Relaxed structures: Fm-3m BaS(100) on P4/nmm BiOF(001)

5 cells of BaS(100) on 8 of BiOF(001), with [031] along [110]; the film is strained by +4.4% and +4.4% in the plane and −1.5% along its normal. The learned potential PET-MAD placed the film on the substrate, for up to three pairs of terminations. DFT then relaxed up to 6 Å on each side of the interface, with the rest of the substrate held and the rest of the film rigid, and the same atoms of each slab alone.

The strained slab of Fm-3m BaS(100) alone (30 Ba and 30 S atoms), relaxed in r2SCAN+rVV10:
60
Lattice="7.4578 7.4578 0 -7.4578 7.4578 0 0 0 28.8" pbc="T T F"
S -1.313 3.058 6.572
Ba 1.672 4.554 6.583
Ba -2.809 6.04 6.58
S 4.652 6.046 6.572
Ba -7.277 7.532 6.583
S 0.18 7.535 6.57
S -4.292 9.025 6.573
Ba 3.169 9.024 6.58
Ba -1.311 10.51 6.582
S 1.674 12.012 6.571
Ba -1.315 3.062 9.658
S 1.666 4.557 9.652
S -2.807 6.047 9.653
Ba 4.652 6.045 9.656
S -7.28 7.54 9.652
Ba 0.177 7.536 9.655
Ba -4.296 9.026 9.656
S 3.162 9.033 9.653
S -1.314 10.523 9.653
Ba 1.671 12.009 9.657
S -1.315 3.062 12.829
Ba 1.668 4.554 12.829
Ba -2.806 6.045 12.829
S 4.651 6.045 12.829
Ba -7.281 7.537 12.829
S 0.177 7.537 12.829
S -4.298 9.028 12.829
Ba 3.16 9.028 12.829
Ba -1.315 10.52 12.829
S 1.668 12.012 12.829
Ba -1.315 3.062 15.975
S 1.668 4.554 15.975
S -2.806 6.045 15.975
Ba 4.651 6.045 15.975
S -7.281 7.537 15.975
Ba 0.177 7.537 15.975
Ba -4.298 9.028 15.975
S 3.16 9.028 15.975
S -1.315 10.52 15.975
Ba 1.668 12.012 15.975
S -1.317 3.064 19.148
Ba 1.674 4.557 19.144
Ba -2.801 6.048 19.144
S 4.649 6.047 19.148
Ba -7.275 7.54 19.144
S 0.175 7.539 19.148
S -4.3 9.03 19.148
Ba 3.166 9.032 19.144
Ba -1.309 10.523 19.144
S 1.666 12.014 19.148
Ba -1.312 3.058 22.215
S 1.671 4.551 22.23
S -2.804 6.042 22.23
Ba 4.654 6.042 22.215
S -7.279 7.534 22.23
Ba 0.18 7.533 22.215
Ba -4.295 9.025 22.215
S 3.162 9.025 22.23
S -1.313 10.517 22.23
Ba 1.671 12.008 22.215
